Relaxed point defects in Ca2Al2Sn2O9 (Pbcn)

Each is one defect in a periodic cell, named by the atoms that it adds and removes. Nearby atoms may have rearranged, and its site needn't be the most stable one. Unless it was free, the lattice is the bulk crystal's, which may come from another functional.

One O vacancy (Al16Ca16O71Sn16, charge +2), loosely relaxed in r2SCAN:
119
Lattice="8.9948 -5.5003 0 8.9948 5.5003 0 0 0 14.9142" pbc="T T T"
Al 6.594 -3.804 0.017
Al 10.416 -1.698 0.424
Al 12.208 1.047 0.368
Al 3.086 1.06 0.411
Al 10.455 3.767 0.428
O 13.911 1.483 0.846
O 11.002 -3.213 1.046
O 2.464 -0.431 1.046
O 11.535 -0.441 0.992
O 8.898 -1.228 1.136
O 4.646 1.489 1.053
O 11.213 2.313 1.057
O 8.912 4.192 1.125
O 5.943 -1.055 1.362
O 14.973 -1.027 1.375
O 7.554 1.671 1.362
O 7.547 -3.83 1.459
Ca 9.612 -4.761 2.216
Ca 12.902 -2.017 2.191
Ca 3.9 -1.923 2.243
Ca 9.664 0.782 2.164
Sn 7.629 -1.989 2.518
Sn 5.899 0.745 2.482
Sn 7.626 3.453 2.491
Sn 14.939 0.689 2.648
O 5.963 -2.934 3.394
O 7.479 -0.188 3.417
O 5.992 2.568 3.385
O 16.53 -0.251 3.471
O 4.499 -0.13 3.733
O 13.451 -0.147 3.714
O 9.023 2.581 3.73
O 8.995 -2.907 3.755
O 10.51 -0.198 4.049
O 11.994 -2.945 4.067
O 1.522 -0.194 4.073
O 11.991 2.554 4.066
Sn 10.404 -2.008 4.99
Sn 3.108 0.745 5.001
Sn 12.069 0.749 5.01
Sn 10.4 3.492 4.993
Ca 8.441 -4.743 5.342
Ca 5.098 -1.977 5.319
Ca 14.088 -2.007 5.309
Ca 8.407 0.755 5.284
O 10.477 -3.793 6.12
O 3.044 -1.043 6.115
O 12.038 -1.045 6.108
O 10.452 1.701 6.11
O 6.96 -3.184 6.382
O 9.151 -1.252 6.374
O 6.558 -0.439 6.388
O 15.546 -0.438 6.377
O 4.363 1.492 6.399
O 13.36 1.496 6.362
O 6.956 2.312 6.374
O 9.148 4.24 6.384
Al 7.601 -1.698 7.026
Al 5.927 1.046 7.021
Al 14.911 1.05 7.009
Al 7.589 3.796 7.017
Al 10.418 -3.78 7.889
Al 3.081 -1.026 7.885
Al 12.077 -1.03 7.879
Al 10.399 1.718 7.88
O 8.868 -4.234 8.539
O 11.049 -2.297 8.544
O 4.634 -1.467 8.542
O 13.638 -1.472 8.52
O 11.439 0.454 8.525
O 11.04 3.203 8.523
O 2.443 0.451 8.559
O 8.861 1.263 8.555
O 7.552 -1.685 8.804
O 5.978 1.066 8.799
O 14.955 1.072 8.784
O 7.542 3.805 8.794
Ca 3.955 2.011 9.527
Ca 9.588 -0.725 9.609
Ca 12.886 2.015 9.555
Ca 9.578 4.748 9.591
Sn 7.584 -3.485 9.885
Sn 5.891 -0.711 9.915
Sn 14.905 -0.724 9.886
Sn 7.598 2.014 9.92
O 6.029 -2.518 10.826
O 16.481 0.21 10.832
O 7.47 0.206 10.875
O 6.032 2.978 10.859
O 13.519 0.198 11.137
O 8.98 -2.622 11.209
O 4.434 0.16 11.172
O 8.994 2.885 11.188
O 12.098 -2.489 11.427
O 11.957 2.954 11.495
O 10.507 0.147 11.551
O 1.348 0.213 11.616
Sn 10.533 -3.4 12.248
Sn 3.04 -0.734 12.43
Sn 12.176 -0.689 12.395
Sn 10.379 1.988 12.436
Ca 14.049 2.062 12.572
Ca 5.135 1.958 12.706
Ca 8.291 4.622 12.663
Ca 8.345 -0.822 12.763
O 2.949 1.089 13.535
O 12.092 1.071 13.521
O 10.386 -1.836 13.553
O 10.411 3.797 13.561
O 13.37 -1.509 13.786
O 4.301 -1.444 13.81
O 6.563 0.404 13.834
O 15.603 0.357 13.839
O 9.16 1.212 13.843
O 6.778 -2.397 13.945
O 6.948 3.124 13.859
Al 14.913 -1.123 14.511
Al 5.834 -1.01 14.507
Al 7.607 1.65 14.508

One O vacancy (Al16Ca16O71Sn16, charge +1, atomic moments summing to 0.7 μB), loosely relaxed in r2SCAN:
119
Lattice="8.9948 -5.5003 0 8.9948 5.5003 0 0 0 14.9142" pbc="T T T"
Al 10.446 -1.651 0.437
Al 3.106 1.059 0.41
Al 12.223 1.058 0.365
Al 10.472 3.78 0.425
O 13.932 1.496 0.845
O 11.029 -3.188 1.026
O 2.475 -0.422 1.072
O 11.561 -0.407 1.053
O 4.652 1.498 1.087
O 11.23 2.327 1.059
O 8.931 4.199 1.135
O 8.926 -1.212 1.172
O 5.959 -1.049 1.355
O 14.989 -1.022 1.37
O 7.56 1.68 1.36
O 7.555 -3.823 1.457
Ca 9.626 -4.743 2.197
Ca 12.918 -2.012 2.183
Ca 3.915 -1.925 2.233
Ca 9.681 0.804 2.166
Sn 7.636 -1.985 2.515
Sn 5.908 0.749 2.485
Sn 7.633 3.464 2.485
Sn 14.941 0.698 2.636
O 5.968 -2.927 3.393
O 7.477 -0.187 3.426
O 6.007 2.573 3.392
O 16.529 -0.242 3.468
O 4.501 -0.134 3.73
O 13.461 -0.142 3.718
O 9.023 2.585 3.732
O 8.996 -2.907 3.757
O 11.99 -2.946 4.053
O 1.515 -0.194 4.068
O 10.507 -0.194 4.054
O 11.99 2.552 4.061
Sn 10.406 -2.008 4.987
Sn 3.102 0.743 4.991
Sn 12.068 0.747 5.01
Sn 10.4 3.493 4.993
Ca 8.437 -4.743 5.343
Ca 5.094 -1.977 5.319
Ca 14.093 -2.005 5.307
Ca 8.4 0.764 5.293
O 10.474 -3.793 6.11
O 3.039 -1.048 6.106
O 12.041 -1.049 6.104
O 10.45 1.702 6.109
O 6.95 -3.183 6.37
O 9.139 -1.251 6.355
O 6.549 -0.429 6.381
O 15.544 -0.437 6.377
O 4.366 1.495 6.363
O 13.362 1.495 6.353
O 6.949 2.316 6.379
O 9.139 4.236 6.379
Al 7.59 -1.694 7.013
Al 5.913 1.053 7.029
Al 14.909 1.051 7.015
Al 7.582 3.798 7.029
Al 10.409 -3.788 7.882
Al 3.081 -1.036 7.879
Al 12.075 -1.046 7.881
Al 10.392 1.709 7.882
O 8.849 -4.245 8.507
O 11.035 -2.303 8.529
O 4.634 -1.482 8.521
O 13.625 -1.495 8.533
O 2.447 0.446 8.528
O 11.439 0.446 8.508
O 8.847 1.269 8.547
O 11.039 3.194 8.515
O 7.533 -1.684 8.78
O 5.948 1.069 8.801
O 14.944 1.056 8.785
O 7.529 3.802 8.801
Ca 9.582 -0.742 9.617
Ca 3.89 2.003 9.625
Ca 12.88 2 9.571
Ca 9.581 4.741 9.59
Sn 7.589 -3.481 9.885
Sn 5.893 -0.722 9.902
Sn 14.885 -0.734 9.908
Sn 7.583 2.013 9.931
O 5.996 -2.541 10.801
O 16.473 0.21 10.833
O 7.476 0.198 10.857
O 6.001 2.962 10.859
O 8.96 -2.559 11.125
O 4.487 0.145 11.167
O 13.475 0.14 11.151
O 8.98 2.892 11.191
O 11.945 -2.581 11.526
O 1.468 0.142 11.501
O 10.495 0.186 11.512
O 11.98 2.93 11.499
Sn 10.327 -3.496 12.431
Sn 12.094 -0.753 12.422
Sn 3.079 -0.74 12.41
Sn 10.388 1.997 12.431
Ca 14.043 2.012 12.563
Ca 8.367 -0.808 12.745
Ca 5.099 1.97 12.718
Ca 8.35 4.683 12.676
O 12.083 1.051 13.525
O 10.445 -1.639 13.583
O 3.06 1.021 13.559
O 10.428 3.798 13.566
O 4.32 -1.5 13.804
O 13.369 -1.508 13.81
O 6.558 0.416 13.837
O 15.594 0.366 13.83
O 9.161 1.231 13.844
O 6.809 -2.384 13.935
O 6.967 3.145 13.853
Al 14.916 -1.115 14.498
Al 5.841 -1.015 14.491
Al 7.609 1.664 14.498
Al 6.627 -3.792 14.911

One Ca vacancy (Al16Ca15O72Sn16, charge -2), loosely relaxed in r2SCAN:
119
Lattice="8.9948 -5.5003 0 8.9948 5.5003 0 0 0 14.9142" pbc="T T T"
Al 10.393 -1.7 0.426
Al 12.046 1.07 0.425
Al 3.009 1.024 0.498
Al 10.367 3.823 0.454
O 8.714 4.069 0.871
O 11.116 -3.111 1.039
O 2.543 -0.543 1.017
O 8.842 -1.267 1.083
O 11.411 -0.412 1.057
O 4.614 1.448 1.088
O 13.593 1.502 1.083
O 10.986 2.301 1.07
O 14.899 -1.065 1.323
O 7.524 1.653 1.339
O 7.456 -3.814 1.377
O 5.951 -1.087 1.351
Ca 12.866 -2.021 2.144
Ca 3.888 -1.992 2.176
Ca 9.573 0.74 2.175
Sn 5.904 0.715 2.449
Sn 7.608 3.502 2.434
Sn 7.628 -2.073 2.488
Sn 14.873 0.732 2.453
O 5.989 -2.965 3.417
O 7.488 -0.215 3.387
O 6.016 2.528 3.367
O 16.289 -0.317 3.483
O 4.514 -0.152 3.733
O 13.438 -0.137 3.701
O 9.005 2.61 3.712
O 8.924 -2.759 3.884
O 12.017 -2.892 4.101
O 1.515 -0.197 4.082
O 10.488 -0.154 4.098
O 12.001 2.569 4.075
Sn 3.089 0.748 4.942
Sn 10.404 -1.98 5.015
Sn 12.11 0.758 4.987
Sn 10.401 3.511 4.971
Ca 8.472 -4.737 5.062
Ca 14.126 -1.966 5.211
Ca 5.121 -1.975 5.27
Ca 8.404 0.762 5.254
O 10.454 -3.78 6.117
O 3.081 -1.049 6.118
O 12.068 -1.027 6.121
O 10.458 1.719 6.114
O 4.377 1.5 6.332
O 7.002 -3.183 6.394
O 6.564 -0.432 6.399
O 15.527 -0.444 6.401
O 13.39 1.512 6.367
O 6.975 2.317 6.394
O 9.146 4.254 6.378
O 9.184 -1.198 6.453
Al 7.618 -1.69 7.034
Al 5.913 1.062 7.014
Al 14.948 1.064 7.019
Al 7.596 3.82 7.023
Al 10.411 -3.803 7.878
Al 3.097 -1.05 7.876
Al 12.094 -1.049 7.885
Al 10.411 1.706 7.88
O 11.058 -2.318 8.53
O 2.464 0.437 8.525
O 11.455 0.441 8.524
O 11.053 3.188 8.531
O 8.889 -4.244 8.602
O 4.632 -1.495 8.576
O 13.622 -1.494 8.589
O 8.876 1.267 8.578
O 7.537 -1.7 8.814
O 5.958 1.052 8.797
O 14.97 1.054 8.806
O 7.541 3.807 8.808
Ca 9.598 -0.761 9.615
Ca 3.901 1.989 9.64
Ca 12.903 1.991 9.631
Ca 9.609 4.74 9.641
Sn 7.606 -3.487 9.95
Sn 5.899 -0.735 9.94
Sn 14.901 -0.735 9.943
Sn 7.594 2.018 9.938
O 6.009 -2.557 10.865
O 7.496 0.194 10.851
O 16.49 0.19 10.876
O 5.994 2.935 10.856
O 9.009 -2.591 11.182
O 4.498 0.154 11.186
O 13.496 0.157 11.183
O 8.994 2.909 11.182
O 11.991 -2.554 11.519
O 1.523 0.199 11.509
O 10.509 0.208 11.493
O 11.985 2.955 11.497
Sn 12.084 -0.729 12.436
Sn 10.402 2.025 12.434
Sn 10.406 -3.489 12.452
Sn 3.101 -0.74 12.466
Ca 8.387 -0.764 12.75
Ca 5.078 1.973 12.78
Ca 14.13 1.974 12.768
Ca 8.405 4.729 12.794
O 10.439 -1.679 13.551
O 3.02 1.038 13.593
O 12.029 1.064 13.556
O 10.474 3.796 13.564
O 4.427 -1.521 13.748
O 9.124 -4.251 13.776
O 13.355 -1.476 13.789
O 9.117 1.256 13.775
O 6.892 3.151 13.796
O 6.985 -2.34 13.864
O 6.564 0.418 13.851
O 15.563 0.423 13.86
Al 7.622 -3.828 14.548
Al 5.934 -1.073 14.5
Al 14.9 -1.061 14.479
Al 7.592 1.713 14.49

One Ca vacancy (Al16Ca15O72Sn16, charge -1, atomic moments summing to 0.9 μB), loosely relaxed in r2SCAN:
119
Lattice="8.9948 -5.5003 0 8.9948 5.5003 0 0 0 14.9142" pbc="T T T"
Al 10.393 -1.692 0.42
Al 12.05 1.064 0.421
Al 10.372 3.798 0.427
Al 3.006 1.04 0.483
O 8.733 4.094 0.909
O 11.118 -3.105 1.046
O 2.502 -0.526 1.034
O 8.843 -1.27 1.089
O 11.414 -0.413 1.064
O 4.605 1.435 1.097
O 13.593 1.501 1.086
O 10.994 2.304 1.072
O 14.914 -1.066 1.334
O 7.526 1.678 1.345
O 7.464 -3.818 1.375
O 5.952 -1.083 1.36
Ca 3.896 -2.008 2.19
Ca 12.867 -2.003 2.156
Ca 9.582 0.733 2.184
Sn 7.621 -2.077 2.48
Sn 5.894 0.706 2.467
Sn 14.877 0.741 2.451
Sn 7.586 3.495 2.47
O 5.992 -2.961 3.421
O 7.491 -0.217 3.378
O 6 2.521 3.373
O 16.301 -0.303 3.484
O 4.502 -0.165 3.731
O 13.456 -0.137 3.702
O 9.001 2.609 3.706
O 8.926 -2.758 3.882
O 12.01 -2.895 4.091
O 1.523 -0.193 4.062
O 10.498 -0.158 4.097
O 11.994 2.564 4.074
Sn 3.102 0.757 4.947
Sn 10.417 -1.977 5.021
Sn 12.118 0.753 4.987
Sn 10.399 3.504 4.968
Ca 8.451 -4.726 5.093
Ca 14.126 -1.967 5.232
Ca 5.121 -1.978 5.281
Ca 8.405 0.756 5.261
O 10.461 -3.789 6.107
O 3.066 -1.042 6.108
O 12.069 -1.031 6.119
O 10.46 1.72 6.108
O 4.387 1.502 6.327
O 7 -3.183 6.388
O 9.182 -1.208 6.442
O 6.568 -0.432 6.391
O 15.533 -0.439 6.392
O 13.39 1.513 6.361
O 6.981 2.318 6.387
O 9.143 4.266 6.354
Al 7.614 -1.692 7.034
Al 5.923 1.062 7.017
Al 14.945 1.064 7.02
Al 7.598 3.821 7.02
Al 10.409 -3.804 7.876
Al 3.099 -1.048 7.873
Al 12.1 -1.048 7.888
Al 10.411 1.704 7.879
O 11.056 -2.317 8.52
O 2.468 0.44 8.517
O 11.459 0.443 8.519
O 11.048 3.192 8.519
O 8.884 -4.244 8.589
O 4.636 -1.495 8.564
O 13.63 -1.497 8.579
O 8.874 1.262 8.566
O 7.538 -1.699 8.811
O 5.958 1.052 8.797
O 14.968 1.055 8.803
O 7.547 3.806 8.802
Ca 9.599 -0.761 9.611
Ca 3.904 1.99 9.635
Ca 12.905 1.993 9.629
Ca 9.608 4.743 9.634
Sn 7.605 -3.485 9.942
Sn 5.901 -0.738 9.935
Sn 14.902 -0.736 9.937
Sn 7.598 2.017 9.931
O 6.008 -2.556 10.865
O 7.493 0.197 10.85
O 16.489 0.193 10.866
O 6.003 2.938 10.858
O 9.008 -2.591 11.178
O 4.503 0.15 11.193
O 13.497 0.153 11.185
O 8.999 2.907 11.181
O 11.997 -2.561 11.524
O 1.52 0.199 11.51
O 10.507 0.2 11.495
O 11.99 2.952 11.508
Sn 10.4 -3.485 12.445
Sn 12.088 -0.731 12.436
Sn 10.398 2.015 12.43
Sn 3.1 -0.737 12.452
Ca 8.386 -0.77 12.739
Ca 5.08 1.978 12.766
Ca 14.122 1.97 12.761
Ca 8.399 4.74 12.764
O 10.441 -1.681 13.552
O 3.02 1.032 13.595
O 12.029 1.061 13.558
O 10.462 3.799 13.558
O 9.128 -4.252 13.784
O 4.387 -1.513 13.804
O 13.357 -1.484 13.8
O 9.12 1.253 13.79
O 6.917 3.162 13.828
O 6.971 -2.338 13.866
O 6.547 0.418 13.858
O 15.562 0.424 13.863
Al 7.621 -3.825 14.54
Al 5.925 -1.075 14.507
Al 14.898 -1.055 14.486
Al 7.588 1.696 14.489

One Al vacancy (Al15Ca16O72Sn16, charge -3), loosely relaxed in r2SCAN:
119
Lattice="8.9948 -5.5003 0 8.9948 5.5003 0 0 0 14.9142" pbc="T T T"
Al 10.395 -1.694 0.427
Al 3.084 1.059 0.426
Al 12.088 1.059 0.432
Al 10.404 3.813 0.43
O 11.032 -3.182 1.064
O 8.854 -1.24 1.095
O 2.463 -0.434 1.062
O 11.437 -0.428 1.063
O 4.626 1.508 1.107
O 13.619 1.491 1.136
O 11.037 2.319 1.066
O 8.874 4.258 1.128
O 5.948 -1.041 1.348
O 7.534 -3.798 1.353
O 14.974 -1.041 1.359
O 7.537 1.711 1.354
Ca 9.593 -4.729 2.233
Ca 3.892 -1.974 2.208
Ca 12.903 -1.964 2.17
Ca 9.599 0.762 2.194
Sn 7.605 -2.002 2.488
Sn 14.912 0.748 2.51
Sn 5.885 0.751 2.491
Sn 7.616 3.504 2.51
O 5.989 -2.91 3.389
O 7.495 -0.171 3.388
O 16.516 -0.168 3.435
O 6.022 2.572 3.406
O 9.005 -2.877 3.694
O 13.509 -0.156 3.717
O 4.503 -0.142 3.729
O 9.009 2.584 3.725
O 12.089 -2.91 4.014
O 1.569 -0.276 3.987
O 10.528 -0.223 4.044
O 11.983 2.52 4.035
Sn 10.444 -2.046 5.02
Sn 12.101 0.721 4.985
Sn 3.076 0.766 5.015
Sn 10.421 3.478 4.99
Ca 5.116 -1.969 5.325
Ca 14.086 -1.998 5.322
Ca 8.402 0.747 5.299
Ca 8.502 -4.686 5.522
O 10.52 -3.816 5.936
O 3.058 -1.073 6.097
O 12.052 -1.034 6.12
O 10.451 1.683 6.093
O 9.12 -1.222 6.298
O 4.431 1.482 6.314
O 13.392 1.501 6.294
O 6.908 -3.144 6.371
O 6.585 -0.425 6.404
O 15.549 -0.428 6.393
O 6.976 2.319 6.399
O 9.138 4.202 6.353
Al 7.632 -1.712 7.047
Al 5.934 1.055 7.046
Al 14.911 1.06 7.046
Al 7.589 3.814 7.045
Al 3.126 -1.064 7.89
Al 12.069 -1.042 7.919
Al 10.401 1.706 7.874
O 8.529 -4.338 8.404
O 4.702 -1.579 8.48
O 13.682 -1.5 8.459
O 11.51 0.515 8.486
O 8.861 1.246 8.547
O 11.044 3.176 8.493
O 11.041 -2.141 8.702
O 2.582 0.304 8.691
O 7.532 -1.636 8.811
O 14.792 1.049 8.807
O 5.94 1.071 8.814
O 7.553 3.796 8.812
Ca 9.653 5.01 9.391
Ca 3.628 2.001 9.455
Ca 9.615 -0.81 9.605
Ca 12.856 2.012 9.617
Sn 7.575 -3.494 9.871
Sn 5.873 -0.721 9.898
Sn 14.864 -0.743 9.897
Sn 7.603 2.028 9.928
O 6.007 -2.535 10.842
O 7.436 0.23 10.883
O 16.356 0.237 10.912
O 6.049 2.988 10.887
O 8.958 -2.619 11.221
O 4.502 0.106 11.224
O 13.444 0.119 11.188
O 8.993 2.861 11.218
O 1.455 0.163 11.543
O 10.478 0.166 11.547
O 12.002 -2.604 11.575
O 11.994 2.907 11.552
Sn 10.366 -3.508 12.43
Sn 3.079 -0.754 12.427
Sn 12.085 -0.767 12.444
Sn 10.381 1.992 12.448
Ca 8.38 4.72 12.646
Ca 8.37 -0.775 12.701
Ca 5.082 1.969 12.658
Ca 14.105 1.965 12.684
O 10.429 -1.712 13.575
O 3.035 1.027 13.574
O 12.041 1.034 13.578
O 10.432 3.785 13.576
O 9.118 -4.267 13.832
O 4.353 -1.524 13.818
O 13.356 -1.513 13.843
O 9.119 1.227 13.837
O 6.945 -2.324 13.858
O 6.521 0.43 13.858
O 15.514 0.432 13.864
O 6.96 3.181 13.855
Al 7.575 -3.819 14.493
Al 5.891 -1.065 14.488
Al 14.908 -1.068 14.496
Al 7.572 1.685 14.494

One Al vacancy (Al15Ca16O72Sn16, charge -2, atomic moments summing to 0.8 μB), loosely relaxed in r2SCAN:
119
Lattice="8.9948 -5.5003 0 8.9948 5.5003 0 0 0 14.9142" pbc="T T T"
Al 10.395 -1.692 0.426
Al 3.09 1.061 0.43
Al 12.085 1.059 0.432
Al 10.406 3.81 0.428
O 11.036 -3.179 1.058
O 8.847 -1.241 1.08
O 2.46 -0.433 1.057
O 11.438 -0.429 1.062
O 4.632 1.508 1.103
O 13.622 1.494 1.12
O 11.038 2.319 1.067
O 8.867 4.254 1.106
O 7.528 -3.797 1.345
O 5.944 -1.04 1.349
O 14.967 -1.038 1.35
O 7.536 1.707 1.351
Ca 9.595 -4.729 2.206
Ca 3.889 -1.972 2.208
Ca 12.902 -1.966 2.172
Ca 9.597 0.759 2.191
Sn 7.6 -2.005 2.48
Sn 5.878 0.749 2.499
Sn 14.906 0.748 2.501
Sn 7.614 3.5 2.496
O 5.99 -2.918 3.391
O 7.49 -0.178 3.385
O 16.512 -0.174 3.41
O 6.023 2.573 3.401
O 9.002 -2.877 3.68
O 4.494 -0.139 3.743
O 13.511 -0.15 3.724
O 9.008 2.584 3.719
O 12.081 -2.909 4.02
O 1.554 -0.274 3.984
O 10.522 -0.228 4.048
O 11.991 2.517 4.044
Sn 10.429 -2.054 5.016
Sn 12.099 0.712 4.988
Sn 3.055 0.771 5.02
Sn 10.419 3.475 4.981
Ca 5.108 -1.965 5.314
Ca 14.074 -2.008 5.306
Ca 8.397 0.748 5.287
Ca 8.491 -4.719 5.386
O 10.479 -3.826 5.932
O 3.045 -1.073 6.104
O 12.045 -1.042 6.127
O 10.451 1.678 6.088
O 9.119 -1.216 6.307
O 4.402 1.479 6.34
O 13.382 1.503 6.319
O 9.135 4.202 6.344
O 6.957 -3.177 6.391
O 6.57 -0.439 6.413
O 15.56 -0.434 6.392
O 6.961 2.306 6.391
Al 7.629 -1.708 7.043
Al 5.918 1.047 7.04
Al 14.908 1.054 7.013
Al 7.593 3.793 7.025
Al 3.095 -1.058 7.892
Al 12.024 -1.074 7.918
Al 10.403 1.686 7.864
O 8.693 -4.334 8.503
O 4.68 -1.558 8.495
O 13.637 -1.482 8.504
O 11.488 0.486 8.502
O 8.853 1.254 8.537
O 11.059 3.145 8.5
O 10.976 -2.184 8.689
O 2.494 0.283 8.72
O 7.535 -1.695 8.822
O 5.932 1.082 8.812
O 14.955 1.063 8.79
O 7.562 3.819 8.799
Ca 3.607 1.976 9.46
Ca 9.7 4.809 9.547
Ca 9.613 -0.779 9.611
Ca 12.877 1.993 9.601
Sn 5.851 -0.7 9.9
Sn 14.874 -0.744 9.896
Sn 7.599 2.023 9.919
Sn 7.568 -3.448 9.977
O 5.974 -2.517 10.865
O 7.451 0.21 10.859
O 16.429 0.23 10.868
O 6.06 2.99 10.879
O 8.963 -2.606 11.233
O 4.491 0.136 11.212
O 13.481 0.145 11.181
O 9.006 2.885 11.186
O 10.488 0.182 11.536
O 11.991 2.926 11.529
O 12.003 -2.587 11.564
O 1.458 0.174 11.574
Sn 3.092 -0.743 12.431
Sn 12.091 -0.75 12.431
Sn 10.385 2.004 12.439
Sn 10.389 -3.492 12.451
Ca 8.38 -0.751 12.725
Ca 5.087 1.986 12.671
Ca 14.08 1.983 12.724
Ca 8.389 4.731 12.692
O 10.438 -1.696 13.57
O 3.045 1.043 13.574
O 12.037 1.044 13.573
O 10.443 3.789 13.57
O 9.12 -4.249 13.829
O 6.939 -2.315 13.848
O 4.354 -1.508 13.818
O 13.359 -1.495 13.823
O 6.528 0.438 13.849
O 15.526 0.438 13.844
O 9.116 1.25 13.82
O 6.954 3.189 13.847
Al 7.575 -3.805 14.489
Al 5.894 -1.052 14.49
Al 14.907 -1.055 14.49
Al 7.572 1.697 14.494

One Sn vacancy (Al16Ca16O72Sn15, charge -4), loosely relaxed in r2SCAN:
119
Lattice="8.9948 -5.5003 0 8.9948 5.5003 0 0 0 14.9142" pbc="T T T"
Al 10.42 -1.723 0.41
Al 3.095 1.045 0.395
Al 12.067 1.014 0.425
Al 10.423 3.788 0.447
O 11.137 -3.152 1.115
O 2.479 -0.451 1.094
O 11.054 2.297 1.1
O 8.89 -1.319 1.194
O 11.416 -0.428 1.155
O 4.611 1.497 1.181
O 13.583 1.461 1.167
O 8.915 4.164 1.221
O 5.957 -1.056 1.339
O 7.52 1.684 1.334
O 14.996 -1.042 1.363
O 7.395 -3.778 1.459
Ca 9.552 -4.702 1.945
Ca 3.902 -2.004 2.141
Ca 12.903 -1.985 2.105
Ca 9.581 0.739 2.131
Sn 7.555 -2.013 2.512
Sn 5.895 0.728 2.464
Sn 14.863 0.732 2.52
Sn 7.577 3.468 2.492
O 7.473 -0.188 3.419
O 6.006 2.535 3.428
O 5.943 -2.928 3.456
O 16.431 -0.228 3.455
O 4.49 -0.164 3.733
O 8.964 -2.902 3.752
O 13.464 -0.163 3.757
O 8.972 2.567 3.755
O 11.99 -2.913 4.049
O 1.475 -0.179 4.013
O 10.467 -0.173 4.069
O 11.975 2.563 4.055
Sn 3.07 0.746 4.933
Sn 10.373 3.502 4.947
Sn 10.381 -2.007 4.96
Sn 12.066 0.744 4.986
Ca 8.386 -4.731 5.26
Ca 5.047 -1.976 5.307
Ca 14.072 -1.982 5.278
Ca 8.383 0.781 5.293
O 10.443 -3.795 6.077
O 2.992 -1.039 6.085
O 12.014 -1.045 6.108
O 10.45 1.713 6.099
O 6.909 -3.173 6.341
O 9.093 -1.254 6.31
O 6.525 -0.41 6.328
O 4.352 1.492 6.298
O 13.35 1.495 6.335
O 9.091 4.247 6.302
O 15.521 -0.424 6.366
O 6.918 2.335 6.368
Al 7.547 -1.686 6.986
Al 5.882 1.062 7.014
Al 14.892 1.057 7.032
Al 7.563 3.817 7.029
Al 10.367 -3.801 7.861
Al 3.053 -1.05 7.869
Al 12.085 -1.059 7.895
Al 10.402 1.69 7.881
O 8.794 -4.238 8.438
O 11.012 -2.31 8.472
O 4.615 -1.48 8.476
O 13.641 -1.501 8.52
O 2.415 0.44 8.471
O 11.467 0.448 8.493
O 8.836 1.237 8.468
O 11.013 3.188 8.5
O 7.463 -1.672 8.722
O 14.92 1.039 8.786
O 5.935 1.055 8.766
O 7.546 3.797 8.779
Ca 9.564 -0.8 9.66
Ca 3.831 1.954 9.701
Ca 12.888 1.996 9.687
Ca 9.575 4.756 9.675
Sn 7.584 -3.481 9.916
Sn 5.895 -0.738 9.9
Sn 7.629 2.006 9.919
Sn 14.846 -0.746 9.991
O 5.913 -2.57 10.782
O 7.504 0.185 10.806
O 16.483 0.19 10.83
O 6.074 2.926 10.826
O 8.841 -2.452 11.014
O 4.529 0.139 11.129
O 9.048 2.85 11.125
O 13.512 0.212 11.206
O 12.374 -2.407 11.422
O 1.519 -0.027 11.466
O 10.525 0.226 11.471
O 12.035 2.92 11.56
Sn 3.102 -0.678 12.441
Sn 10.414 2.013 12.441
Sn 12.024 -0.827 12.5
Ca 8.517 -0.921 12.68
Ca 14.086 1.97 12.726
Ca 5.047 2.073 12.716
Ca 8.687 5.084 12.782
O 10.47 -1.502 13.634
O 3.343 0.93 13.627
O 12.047 1.04 13.583
O 10.46 3.756 13.618
O 4.414 -1.587 13.788
O 6.543 0.447 13.843
O 9.151 1.253 13.832
O 7.032 -2.319 13.899
O 15.541 0.5 13.862
O 7.022 3.236 13.854
O 13.377 -1.438 13.951
Al 5.93 -1.057 14.445
Al 7.596 1.706 14.439
O 9.187 -4.452 14.478
Al 14.968 -1.02 14.476
Al 7.617 -3.811 14.597
